Relaxed structures: Fd-3m MgRh2O4(110) on Ia-3 Mg3P2(110)

2 cells of MgRh2O4(110) on 1 of Mg3P2(110), with [1-1-2] along [1-1-1]; the film is strained by −0.7% and −0.7% in the plane and +0.9% along its normal. The learned potential PET-MAD placed the film on the substrate, for up to three pairs of terminations. DFT then relaxed up to 6 Å on each side of the interface, with the rest of the substrate held and the rest of the film rigid, and the same atoms of each slab alone.

The interface (92 Mg, 128 O, 40 P and 64 Rh atoms), relaxed in r2SCAN+rVV10:
324
Lattice="10.365 0 0 -3.455 9.7722 0 0 0 57.6" pbc="T T F"
P 4.991 0.206 6.699
Mg 4.308 2.537 6.84
P 1.788 2.481 6.926
Mg 0.942 4.81 6.852
P 5.168 7.393 6.855
P -1.514 4.699 7.078
Mg 7.427 6.688 7.113
Mg 2.829 7.98 7.139
Mg 2.648 0.105 7.432
Mg -0.648 2.337 7.385
P 1.909 6.114 8.752
Mg 5.895 8.783 8.82
Mg 5.914 1.007 8.888
Mg 4.548 5.986 8.855
P -1.925 8.296 8.985
P 5.062 3.515 9.06
Mg 7.559 3.778 9.12
Mg 2.455 3.569 9.195
Mg -0.598 6.092 9.16
P 8.465 1.343 9.256
Mg 2.422 7.316 10.937
Mg -0.837 9.653 10.883
P 5.008 7.455 10.967
Mg -0.607 2.58 11.124
P 5.178 0.009 11.163
P -1.721 4.902 11.16
Mg 7.49 7.204 11.211
P 1.894 2.333 11.334
Mg 7.739 0.096 11.422
Mg 4.51 2.474 11.368
Mg 7.515 3.682 13.124
Mg 4.51 6.284 13.125
P -1.564 8.435 13.062
Mg -0.605 5.996 13.178
P 8.801 1.452 13.262
Mg 2.4 3.871 13.346
P 1.891 6.338 13.262
Mg 0.966 0.983 13.401
Mg 0.966 8.79 13.399
P 5.019 3.78 13.462
Mg 7.876 -0.001 15.102
P 8.474 5.002 15.178
Mg -2.626 7.52 15.157
Mg 4.284 2.156 15.323
P 1.727 2.443 15.378
Mg -0.829 2.73 15.433
P 5.182 7.329 15.378
Mg 2.626 7.139 15.599
P 1.891 9.657 15.578
Mg 5.944 4.887 15.654
P 8.801 1.106 17.294
Mg 1.055 1.015 17.41
Mg 2.489 3.903 17.355
Mg -0.966 5.869 17.357
P 5.019 3.434 17.494
P -1.891 8.32 17.494
Mg 6.305 1.204 17.633
Mg 5.855 8.374 17.631
Mg 0.605 8.662 17.578
P 1.564 6.223 17.694
Mg 6.081 4.79 19.334
Mg 9.31 2.413 19.389
P 1.564 2.558 19.41
P 5.182 0 19.61
P -1.728 4.886 19.61
Mg 2.85 7.458 19.555
Mg 4.06 2.314 19.664
P 5.346 7.214 19.809
Mg -2.4 7.36 19.831
Mg 0.829 4.982 19.885
Mg 1.088 1.276 21.507
P 5.371 3.547 21.517
Mg 6.33 1.08 21.624
P 8.815 1.425 21.686
P 1.863 6.382 21.748
Mg 0.621 8.598 21.671
Mg 7.884 3.899 21.837
Mg 4.322 5.831 21.798
Mg 5.889 8.734 21.797
P -1.867 8.628 22.024
Mg 4.316 2.576 23.541
P 1.814 2.487 23.574
Mg 0.979 4.928 23.561
P 5.05 0.165 23.661
P 5.186 7.219 23.715
Mg 7.741 6.999 23.789
Mg -0.693 2.324 23.922
P -1.543 4.775 23.986
Mg 2.665 7.748 24.328
Mg 2.628 0.134 24.532
Mg 4.946 5.449 25.421
P 2.011 5.629 25.865
Mg 5.16 8.454 25.873
P 8.762 1.185 25.956
Mg 2.227 2.758 25.997
Mg 6.098 0.734 26.073
P 4.888 3.038 26.143
Mg 7.707 3.793 26.142
O 3.1 8.592 26.149
P -2.45 8.143 26.224
O 2.905 0.745 26.452
O 6.517 5.42 26.638
Mg -0.441 6.137 26.651
O -0.73 4.087 26.78
Rh -0.083 2.263 27.095
Rh 3.489 6.827 27.076
Rh -1.388 9.262 27.809
Rh 3.842 1.84 27.916
Rh 7.155 6.847 27.912
O 0.133 7.861 27.9
O 5.336 7.879 27.906
O 2.049 2.936 28.009
Rh 5.565 4.279 28.017
O 5.555 0.757 28.056
O 7.201 3.133 28.076
Mg 1.92 8.59 28.14
O 0.546 0.71 28.203
Mg 9.095 0.014 28.338
Mg 2.064 4.838 28.33
O -1.546 5.858 28.283
O 3.932 5.399 28.363
Mg 8.834 3.979 28.616
O -2.261 8.093 29.349
O 4.725 2.998 29.392
O 2.953 0.747 29.479
Rh 6.431 1.908 29.535
Rh 1.299 1.9 29.624
O 6.297 5.599 29.566
Rh 4.667 6.785 29.622
Rh -0.571 6.93 29.594
O 8.111 0.78 29.789
O -0.348 3.117 29.831
O 1.103 5.726 29.763
O 3.012 8.043 29.755
Mg 3.839 0.165 31.123
O 5.71 0.818 31.131
O 7.282 3.033 31.08
O 2.004 3.146 31.13
Mg 3.902 3.755 31.073
Rh 2.1 6.869 31.149
O 0.381 7.957 31.144
O 5.437 8.021 31.097
Mg -3.031 8.653 31.096
Rh 3.835 9.299 31.145
O 0.421 0.878 31.163
Rh 9.037 1.957 31.163
Rh 0.387 4.428 31.165
Mg 7.253 5.03 31.169
O -1.238 5.711 31.151
O 3.858 5.768 31.162
O 8.104 0.799 32.539
O -0.416 3.164 32.542
O 1.194 5.685 32.539
O 3.039 8.05 32.542
Rh 1.249 1.981 32.663
Rh 6.436 1.979 32.66
Rh -0.474 6.865 32.66
Rh 4.704 6.867 32.663
O 2.92 0.8 32.782
O 4.767 3.162 32.779
O 6.375 5.686 32.782
O -2.143 8.048 32.779
Mg 9.017 0.152 34.181
O 0.515 0.821 34.182
O 5.58 0.901 34.181
Rh 3.845 1.982 34.181
O 2.107 3.059 34.182
O 7.167 3.14 34.181
Mg -1.335 3.808 34.182
Rh 5.568 4.424 34.181
Mg 2.107 5.038 34.181
O 3.97 5.707 34.182
O -1.33 5.787 34.181
Rh 7.3 6.868 34.181
O 5.562 7.945 34.182
O 0.257 8.026 34.181
Mg 2.12 8.695 34.182
Rh -1.342 9.31 34.181
O 2.922 0.799 35.581
O 4.766 3.164 35.583
O 6.377 5.685 35.581
O -2.144 8.05 35.583
Rh 1.253 1.979 35.701
Rh 6.432 1.981 35.704
Rh -0.478 6.867 35.704
Rh 4.708 6.865 35.701
O 8.102 0.8 35.823
O -0.415 3.162 35.82
O 1.192 5.686 35.823
O 3.04 8.048 35.82
Mg 3.835 0.152 37.222
O 5.697 0.821 37.224
O 0.398 0.901 37.222
Rh 9.027 1.982 37.223
O 1.984 3.14 37.222
O 7.29 3.059 37.223
Mg 3.848 3.808 37.223
Rh 0.386 4.424 37.222
Mg 7.29 5.038 37.222
O -1.213 5.707 37.224
O 3.853 5.787 37.222
Rh 2.118 6.868 37.223
O 0.38 7.945 37.223
O 5.439 8.026 37.222
Mg -3.062 8.695 37.223
Rh 3.841 9.31 37.222
O 8.104 0.799 38.622
O -0.416 3.164 38.625
O 1.194 5.685 38.622
O 3.039 8.05 38.625
Rh 1.249 1.981 38.745
Rh 6.436 1.979 38.742
Rh -0.474 6.865 38.742
Rh 4.704 6.867 38.745
O 2.92 0.8 38.865
O 4.767 3.162 38.862
O 6.375 5.686 38.865
O -2.143 8.048 38.862
Mg 9.017 0.152 40.264
O 0.515 0.821 40.265
O 5.58 0.901 40.264
Rh 3.845 1.982 40.264
O 2.107 3.059 40.265
O 7.167 3.14 40.264
Mg -1.335 3.808 40.264
Rh 5.568 4.424 40.264
Mg 2.107 5.038 40.264
O 3.97 5.707 40.265
O -1.33 5.787 40.264
Rh 7.3 6.868 40.264
O 5.562 7.945 40.265
O 0.257 8.026 40.264
Mg 2.12 8.695 40.264
Rh -1.342 9.31 40.264
O 2.922 0.799 41.663
O 4.766 3.164 41.666
O 6.377 5.685 41.663
O -2.144 8.05 41.666
Rh 1.253 1.979 41.784
Rh 6.432 1.981 41.787
Rh -0.478 6.867 41.787
Rh 4.708 6.865 41.784
O 8.102 0.8 41.906
O -0.415 3.162 41.903
O 1.192 5.686 41.906
O 3.04 8.048 41.903
Mg 3.835 0.152 43.305
O 5.697 0.821 43.306
O 0.398 0.901 43.305
Rh 9.027 1.982 43.305
O 1.984 3.14 43.305
O 7.29 3.059 43.306
Mg 3.848 3.808 43.306
Rh 0.386 4.424 43.305
Mg 7.29 5.038 43.305
O -1.213 5.707 43.306
O 3.853 5.787 43.305
Rh 2.118 6.868 43.305
O 0.38 7.945 43.306
O 5.439 8.026 43.305
Mg -3.062 8.695 43.306
Rh 3.841 9.31 43.305
O 8.104 0.799 44.705
O -0.416 3.164 44.707
O 1.194 5.685 44.705
O 3.039 8.05 44.707
Rh 1.249 1.981 44.828
Rh 6.436 1.979 44.825
Rh -0.474 6.865 44.825
Rh 4.704 6.867 44.828
O 2.92 0.8 44.947
O 4.767 3.162 44.944
O 6.375 5.686 44.947
O -2.143 8.048 44.944
O 0.515 0.808 46.325
Rh 3.84 1.991 46.344
O 2.117 3.067 46.318
Mg -1.324 3.802 46.33
Rh 5.559 4.424 46.346
O 3.97 5.694 46.325
Rh 7.295 6.878 46.344
O 5.572 7.953 46.318
Mg 2.131 8.688 46.33
Rh -1.351 9.31 46.346
Mg 9.036 0.142 46.362
O 5.586 0.906 46.362
O 7.163 3.136 46.363
Mg 2.126 5.028 46.362
O -1.324 5.792 46.362
O 0.253 8.022 46.363
O 2.914 0.808 47.736
O 6.369 5.694 47.736
O 4.755 3.168 47.752
O -2.155 8.055 47.752
Rh 1.251 1.987 47.868
Rh 6.421 1.988 47.864
O -0.406 3.157 47.945
Rh -0.489 6.874 47.864
Rh 4.706 6.873 47.868
O 3.049 8.043 47.945
O 8.062 0.829 47.959
O 1.152 5.715 47.959
O 0.324 0.919 49.246
O 3.779 5.805 49.246
Mg 3.853 0.131 49.261
O 1.953 3.219 49.252
Mg 7.308 5.017 49.261
O 5.408 8.105 49.252
O 5.674 0.812 49.419
Rh 9.064 2 49.371
O 7.294 3.078 49.407
Rh 0.383 4.386 49.373
O -1.236 5.698 49.419
Rh 2.154 6.886 49.371
O 0.384 7.964 49.407
Rh 3.838 9.272 49.373
Mg 3.776 3.876 49.459
Mg 7.231 8.762 49.459
O 8.016 0.859 50.645
O 1.106 5.745 50.645
Rh 6.3 2.089 50.8
Rh -0.61 6.975 50.8
O 4.846 3.222 50.935
O -2.064 8.108 50.935

The strained slab of Fd-3m MgRh2O4(110) alone (32 Mg, 128 O and 64 Rh atoms), relaxed in r2SCAN+rVV10:
224
Lattice="10.365 0 0 -3.455 9.7722 0 0 0 38.4" pbc="T T F"
O 2.814 0.945 7.132
Rh 1.297 2.408 7.128
O 6.209 5.745 7.132
Rh 4.324 6.688 7.128
O 0.337 4.093 7.248
O 2.416 7.032 7.248
Mg 1.772 5.283 8.188
O 0.505 1.016 8.347
O 5.372 7.898 8.348
Mg -1.266 3.971 8.398
Mg 1.995 8.584 8.398
O 5.562 0.826 8.537
Rh 3.934 1.953 8.481
O 7.237 3.195 8.538
Rh 5.632 4.353 8.481
Rh 7.223 6.886 8.453
Rh -1.378 9.381 8.453
O 2.282 3.155 8.606
O 3.947 5.51 8.605
O -1.495 5.898 8.599
O 0.103 8.158 8.6
Mg 5.855 9.724 8.762
O 2.872 0.874 9.866
Rh 6.508 1.933 9.896
O 4.88 3.084 9.893
O 6.295 5.714 9.866
O -2.235 8.115 9.853
Rh 1.263 2.061 9.987
Rh 4.639 6.835 9.987
Rh -0.548 6.922 9.951
O 8.169 0.76 10.089
O -0.424 3.185 10.103
O 1.116 5.747 10.075
O 3.016 8.051 10.103
Mg 3.858 0.163 11.477
O 5.714 0.83 11.473
O 0.388 0.914 11.462
Rh 9.025 1.995 11.484
O 7.282 3.049 11.475
O 1.982 3.167 11.516
Mg 3.861 3.804 11.458
Rh 0.37 4.452 11.481
Mg 7.293 5.021 11.477
O -1.231 5.712 11.501
O 3.834 5.788 11.515
Rh 2.086 6.881 11.482
O 0.365 7.969 11.502
O 5.429 8.04 11.462
Mg -3.069 8.704 11.54
Rh 3.834 9.311 11.483
O 8.097 0.808 12.883
O -0.423 3.173 12.885
O 1.187 5.694 12.883
O 3.031 8.059 12.885
Rh 1.242 1.989 13.006
Rh 6.428 1.988 13.003
Rh -0.482 6.874 13.003
Rh 4.697 6.876 13.006
O 2.912 0.809 13.125
O 4.76 3.171 13.122
O 6.367 5.695 13.125
O -2.15 8.057 13.122
Mg 9.01 0.161 14.524
O 0.508 0.83 14.525
O 5.573 0.909 14.524
Rh 3.838 1.991 14.524
O 2.1 3.068 14.525
O 7.159 3.149 14.524
Mg -1.342 3.817 14.525
Rh 5.561 4.433 14.524
Mg 2.1 5.047 14.524
O 3.963 5.716 14.525
O -1.337 5.796 14.524
Rh 7.293 6.877 14.524
O 0.249 8.035 14.524
O 5.555 7.954 14.525
Mg 2.113 8.703 14.525
Rh -1.349 9.319 14.524
O 2.914 0.808 15.924
O 4.759 3.173 15.927
O 6.369 5.694 15.924
O -2.151 8.059 15.927
Rh 1.246 1.988 16.044
Rh 6.425 1.989 16.047
Rh -0.485 6.876 16.047
Rh 4.701 6.874 16.044
O 8.095 0.809 16.167
O -0.422 3.171 16.163
O 1.185 5.695 16.167
O 3.033 8.057 16.163
Mg 3.827 0.161 17.566
O 5.69 0.83 17.567
O 0.391 0.909 17.565
Rh 9.02 1.991 17.566
O 1.977 3.149 17.565
O 7.283 3.068 17.566
Mg 3.841 3.817 17.566
Rh 0.378 4.433 17.566
Mg 7.282 5.047 17.566
O -1.22 5.716 17.567
O 3.846 5.796 17.565
Rh 2.11 6.877 17.566
O 0.373 7.954 17.566
O 5.432 8.035 17.565
Mg -3.069 8.703 17.566
Rh 3.833 9.319 17.566
O 8.097 0.808 18.965
O -0.423 3.173 18.968
O 1.187 5.694 18.965
O 3.031 8.059 18.968
Rh 1.242 1.989 19.088
Rh 6.428 1.988 19.086
Rh -0.482 6.874 19.086
Rh 4.697 6.876 19.088
O 2.912 0.809 19.208
O 4.76 3.171 19.205
O 6.367 5.695 19.208
O -2.15 8.057 19.205
Mg 9.01 0.161 20.607
O 0.508 0.83 20.608
O 5.573 0.909 20.607
Rh 3.838 1.991 20.607
O 2.1 3.068 20.608
O 7.159 3.149 20.607
Mg -1.342 3.817 20.607
Rh 5.561 4.433 20.607
Mg 2.1 5.047 20.607
O 3.963 5.716 20.608
O -1.337 5.796 20.607
Rh 7.293 6.877 20.607
O 0.249 8.035 20.607
O 5.555 7.954 20.608
Mg 2.113 8.703 20.607
Rh -1.349 9.319 20.607
O 2.914 0.808 22.006
O 4.759 3.173 22.009
O 6.369 5.694 22.006
O -2.151 8.059 22.009
Rh 1.246 1.988 22.127
Rh 6.425 1.989 22.13
Rh -0.485 6.876 22.13
Rh 4.701 6.874 22.127
O 8.095 0.809 22.249
O -0.422 3.171 22.246
O 1.185 5.695 22.249
O 3.033 8.057 22.246
Mg 3.827 0.161 23.648
O 5.69 0.83 23.649
O 0.391 0.909 23.648
Rh 9.02 1.991 23.648
O 1.977 3.149 23.648
O 7.283 3.068 23.649
Mg 3.841 3.817 23.649
Rh 0.378 4.433 23.648
Mg 7.282 5.047 23.648
O -1.22 5.716 23.649
O 3.846 5.796 23.648
Rh 2.11 6.877 23.648
O 0.373 7.954 23.649
O 5.432 8.035 23.648
Mg -3.069 8.703 23.649
Rh 3.833 9.319 23.648
O 8.097 0.808 25.048
O 1.187 5.694 25.048
O -0.423 3.173 25.05
O 3.031 8.059 25.05
Rh 1.242 1.989 25.171
Rh 6.428 1.988 25.168
Rh -0.482 6.874 25.168
Rh 4.697 6.876 25.171
O 2.912 0.809 25.291
O 4.76 3.171 25.287
O 6.367 5.695 25.291
O -2.15 8.057 25.287
Mg 9.028 0.151 26.705
O 0.508 0.817 26.668
O 5.579 0.914 26.705
Rh 3.833 2 26.687
O 2.11 3.076 26.661
O 7.156 3.145 26.706
Mg -1.331 3.811 26.673
Rh 5.552 4.433 26.689
Mg 2.119 5.037 26.705
O 3.963 5.703 26.668
O -1.331 5.801 26.705
Rh 7.288 6.886 26.687
O 0.246 8.031 26.706
O 5.565 7.962 26.661
Mg 2.123 8.697 26.673
Rh -1.358 9.319 26.689
O 2.907 0.817 28.079
O 4.748 3.177 28.095
O 6.362 5.703 28.079
O -2.162 8.063 28.095
Rh 1.243 1.996 28.212
Rh 6.414 1.996 28.207
Rh -0.496 6.883 28.207
Rh 4.698 6.882 28.212
O 8.055 0.838 28.302
O -0.413 3.166 28.288
O 1.145 5.724 28.302
O 3.042 8.052 28.288
Mg 3.845 0.14 29.604
O 0.317 0.928 29.589
O 1.945 3.228 29.595
Mg 7.301 5.026 29.604
O 3.772 5.814 29.589
O 5.4 8.114 29.595
Rh 9.057 2.009 29.714
O 7.286 3.087 29.75
Rh 0.375 4.395 29.717
Rh 2.147 6.895 29.714
O 0.376 7.973 29.75
Rh 3.83 9.281 29.717
O 5.667 0.821 29.762
Mg 3.769 3.885 29.802
O -1.243 5.707 29.762
Mg 7.224 8.771 29.802
O 8.008 0.868 30.988
O 1.098 5.754 30.988
Rh 6.293 2.098 31.143
Rh -0.617 6.984 31.143
O 4.839 3.23 31.278
O -2.071 8.117 31.278

The interface (92 Mg, 128 O, 40 P and 64 Rh atoms), relaxed in r2SCAN+rVV10:
324
Lattice="10.365 0 0 -3.455 9.7722 0 0 0 57.6" pbc="T T F"
P 1.97 6.042 6.635
P -1.824 8.316 6.823
Mg 5.913 1.076 6.925
P 4.918 3.377 6.9
Mg 4.399 5.837 7.02
Mg 6.279 9.114 7.019
P 8.389 1.398 7.056
Mg -0.38 6.368 7.167
Mg 2.368 3.721 7.286
Mg 7.32 3.669 7.383
Mg -0.865 9.647 8.661
Mg 2.407 7.288 8.768
P 5.074 7.511 8.776
Mg -0.622 2.533 8.945
P -1.613 4.895 8.99
Mg 7.602 7.211 8.968
P 1.683 9.751 9.036
P 1.855 2.284 9.242
Mg 7.687 0.139 9.28
Mg 4.47 2.453 9.282
P -1.575 8.423 10.949
Mg 7.545 3.701 11.002
Mg 4.535 6.312 10.974
P 8.79 1.45 11.141
Mg -0.594 6.023 11.087
P 1.907 6.345 11.141
Mg 2.387 3.877 11.228
Mg 0.948 0.952 11.295
P 5.031 3.797 11.329
Mg 0.928 8.777 11.286
Mg 7.876 -0.001 12.97
P 8.474 5.002 13.046
Mg -2.626 7.52 13.025
Mg 4.284 2.156 13.191
P 1.727 2.443 13.246
P 5.182 7.329 13.246
Mg -0.829 2.73 13.301
P 1.891 9.657 13.446
Mg 5.944 4.887 13.522
Mg 2.626 7.139 13.467
P 8.801 1.106 15.162
Mg 2.489 3.903 15.223
Mg -0.966 5.869 15.225
Mg 1.055 1.015 15.278
P 5.019 3.434 15.362
P -1.891 8.32 15.362
Mg 0.605 8.662 15.446
Mg 6.305 1.204 15.5
Mg 5.855 8.374 15.499
P 1.564 6.223 15.562
Mg 6.081 4.79 17.202
Mg 9.31 2.413 17.256
P 1.564 2.558 17.278
Mg 2.85 7.458 17.423
P 5.182 0 17.477
Mg 4.06 2.314 17.532
P -1.728 4.886 17.477
P 5.346 7.214 17.677
Mg -2.4 7.36 17.698
Mg 0.829 4.982 17.753
P 5.346 3.549 19.393
Mg 6.305 1.11 19.509
Mg 1.055 1.398 19.456
Mg 0.605 8.568 19.454
P 8.801 1.452 19.593
P 1.891 6.338 19.593
Mg 7.876 3.904 19.73
Mg 4.421 5.869 19.732
Mg 5.855 8.757 19.677
P -1.891 8.666 19.793
Mg 4.18 2.644 21.4
P 4.989 0.14 21.475
Mg 0.906 4.968 21.493
Mg 7.753 7.016 21.678
P 5.193 7.362 21.735
Mg 2.657 7.672 21.731
P 1.66 2.431 21.768
Mg 9.466 2.282 21.92
P -1.568 4.777 21.89
Mg -0.966 9.766 21.978
Mg 5.807 1.073 23.639
P 1.994 6.103 23.604
P 4.965 3.515 23.667
Mg 5.921 8.854 23.698
Mg 7.49 3.797 23.817
Mg 4.563 5.986 23.78
P -1.928 8.325 23.811
Mg 2.371 3.612 23.891
P 8.348 1.319 23.98
Mg -0.232 6.507 24.669
Mg 1.781 0.415 25.47
P 4.644 0.289 25.834
P 8.304 4.968 25.925
P 5.092 7.598 26.05
Mg 4.49 3.47 26.126
Mg 2.522 6.799 26.096
Mg 7.626 7.537 26.075
Mg 9.483 2.324 26.213
P 1.838 2.791 26.329
Mg 7.27 0.135 26.377
O 0.56 6.908 26.428
O 0.083 0.334 26.635
O 7.567 2.031 26.747
O 3.527 5.155 26.706
Rh -0.114 8.697 26.922
Rh 6.856 3.797 27.105
Rh 4.49 6.335 28.028
O -2.375 7.702 28.02
Rh 6.168 8.774 28.012
Rh 1.038 1.433 28.053
O 4.577 2.897 28.054
Rh 2.729 3.93 28.1
O 2.839 7.504 28.087
O -0.545 2.641 28.221
O 2.619 0.226 28.284
O 6.117 5.191 28.336
O 4.443 9.759 28.262
Mg 4.462 0.974 28.355
Mg 7.996 5.797 28.42
Mg 1.059 6.809 28.408
O 1.085 4.928 28.454
Mg 8.136 1.848 28.654
O 5.298 7.578 29.448
O 0.157 0.136 29.538
O 1.875 2.65 29.524
O 3.72 5.106 29.606
Rh 3.565 8.655 29.648
Rh 0.173 3.784 29.717
Rh 5.329 3.904 29.692
Rh -1.622 8.744 29.661
O 5.36 0.084 29.85
O 6.927 2.634 29.899
O -1.498 4.943 29.894
O 0.002 7.522 29.869
O 7.746 0.049 31.199
Mg 9.636 0.693 31.235
Rh 6.144 1.35 31.239
Mg 2.684 1.992 31.208
O -0.769 2.673 31.23
O 4.559 2.657 31.181
Mg 2.715 5.627 31.216
Mg 6.107 6.893 31.17
O -2.37 7.534 31.182
O 2.689 7.606 31.221
Rh 0.957 8.69 31.238
O -0.8 9.767 31.231
Rh 7.881 3.795 31.259
O 6.146 4.901 31.27
O 0.844 4.96 31.265
Rh -0.756 6.242 31.25
O 5.339 0.084 32.627
O 6.954 2.612 32.63
O -1.571 4.97 32.627
O 0.044 7.498 32.63
Rh 0.098 3.79 32.748
Rh 3.553 8.677 32.748
Rh 5.283 3.787 32.751
Rh -1.627 8.674 32.751
O 0.158 0.082 32.87
O 1.769 2.612 32.867
O 3.613 4.969 32.87
O 5.224 7.498 32.867
O 2.559 0.07 34.27
Mg 4.425 0.729 34.269
Rh 0.964 1.349 34.269
Mg 7.867 1.96 34.27
O -0.634 2.625 34.269
O 4.434 2.708 34.27
Rh 2.692 3.787 34.269
O 0.949 4.867 34.269
O 6.014 4.956 34.27
Mg 7.88 5.615 34.269
Rh 4.419 6.235 34.269
Mg 0.957 6.847 34.27
O 2.821 7.511 34.269
O -2.476 7.595 34.27
Rh 6.147 8.674 34.269
O 4.404 9.753 34.269
O 0.157 0.084 35.669
O 1.771 2.612 35.671
O 3.612 4.97 35.669
O 5.226 7.498 35.671
Rh 0.1 3.787 35.792
Rh 5.28 3.79 35.789
Rh -1.63 8.677 35.789
Rh 3.555 8.674 35.792
O 5.34 0.082 35.911
O 6.951 2.612 35.908
O -1.569 4.969 35.911
O 0.041 7.498 35.908
O 7.741 0.07 37.311
Mg 9.607 0.729 37.31
Rh 6.146 1.349 37.311
Mg 2.685 1.96 37.311
O 4.548 2.625 37.31
O -0.748 2.708 37.312
Rh 7.874 3.787 37.311
O 6.131 4.867 37.31
O 0.831 4.956 37.311
Mg 2.697 5.615 37.31
Rh -0.764 6.235 37.311
Mg 6.14 6.847 37.311
O -2.361 7.511 37.31
O 2.707 7.595 37.312
Rh 0.964 8.674 37.311
O -0.779 9.753 37.31
O 5.339 0.084 38.71
O 6.954 2.612 38.713
O -1.571 4.97 38.71
O 0.044 7.498 38.713
Rh 0.098 3.79 38.831
Rh 5.283 3.787 38.833
Rh -1.627 8.674 38.833
Rh 3.553 8.677 38.831
O 1.769 2.612 38.95
O 5.224 7.498 38.95
O 0.158 0.082 38.953
O 3.613 4.969 38.953
O 2.559 0.07 40.353
Mg 4.425 0.729 40.352
Rh 0.964 1.349 40.352
Mg 7.867 1.96 40.352
O -0.634 2.625 40.352
O 4.434 2.708 40.353
Rh 2.692 3.787 40.352
O 0.949 4.867 40.352
O 6.014 4.956 40.353
Mg 7.88 5.615 40.352
Rh 4.419 6.235 40.352
Mg 0.957 6.847 40.352
O 2.821 7.511 40.352
O -2.476 7.595 40.353
Rh 6.147 8.674 40.352
O 4.404 9.753 40.352
O 0.157 0.084 41.751
O 1.771 2.612 41.754
O 3.612 4.97 41.751
O 5.226 7.498 41.754
Rh 0.1 3.787 41.875
Rh 5.28 3.79 41.872
Rh -1.63 8.677 41.872
Rh 3.555 8.674 41.875
O 5.34 0.082 41.994
O 6.951 2.612 41.991
O -1.569 4.969 41.994
O 0.041 7.498 41.991
O 7.741 0.07 43.394
Mg 9.607 0.729 43.393
Rh 6.146 1.349 43.393
Mg 2.685 1.96 43.394
O 4.548 2.625 43.393
O -0.748 2.708 43.394
Rh 7.874 3.787 43.393
O 6.131 4.867 43.393
O 0.831 4.956 43.394
Mg 2.697 5.615 43.393
Rh -0.764 6.235 43.393
Mg 6.14 6.847 43.394
O -2.361 7.511 43.393
O 2.707 7.595 43.394
Rh 0.964 8.674 43.393
O -0.779 9.753 43.393
O 5.339 0.084 44.793
O 6.954 2.612 44.795
O -1.571 4.97 44.793
O 0.044 7.498 44.795
Rh 0.098 3.79 44.913
Rh 5.283 3.787 44.916
Rh -1.627 8.674 44.916
Rh 3.553 8.677 44.913
O 0.158 0.082 45.035
O 1.769 2.612 45.032
O 3.613 4.969 45.035
O 5.224 7.498 45.032
O 2.563 0.082 46.406
Rh 0.974 1.348 46.432
Mg 7.858 1.968 46.418
O -0.631 2.632 46.45
O 4.422 2.704 46.413
Rh 2.695 3.779 46.434
O 6.018 4.968 46.406
Rh 4.429 6.234 46.432
Mg 0.948 6.854 46.418
O 2.824 7.518 46.45
O -2.488 7.59 46.413
Rh 6.15 8.665 46.434
Mg 4.409 0.743 46.45
O 0.945 4.862 46.451
Mg 7.864 5.629 46.45
O 4.4 9.748 46.451
O 0.168 0.08 47.824
O 1.779 2.602 47.84
O 3.622 4.966 47.824
O 5.234 7.488 47.84
O 5.381 0.054 48.047
O 6.944 2.619 48.033
Rh 0.111 3.779 47.952
Rh 5.289 3.791 47.956
O -1.529 4.94 48.047
O 0.034 7.505 48.033
Rh -1.621 8.677 47.956
Rh 3.566 8.666 47.952
Mg 9.581 0.739 49.349
O 4.59 2.561 49.334
O 6.216 4.863 49.34
Mg 2.671 5.625 49.349
O -2.32 7.447 49.334
O -0.694 9.749 49.34
O 7.757 0.079 49.495
Rh 6.152 1.389 49.459
Mg 2.773 1.916 49.547
O -0.749 2.683 49.507
Rh 7.839 3.772 49.461
O 0.847 4.966 49.495
Rh -0.758 6.276 49.459
Mg 6.228 6.802 49.547
O 2.706 7.569 49.507
Rh 0.929 8.658 49.461
O 5.425 0.021 50.733
O -1.485 4.907 50.733
Rh 0.246 3.699 50.888
Rh 3.701 8.585 50.888
O 1.799 2.706 51.023
O 5.254 7.592 51.023
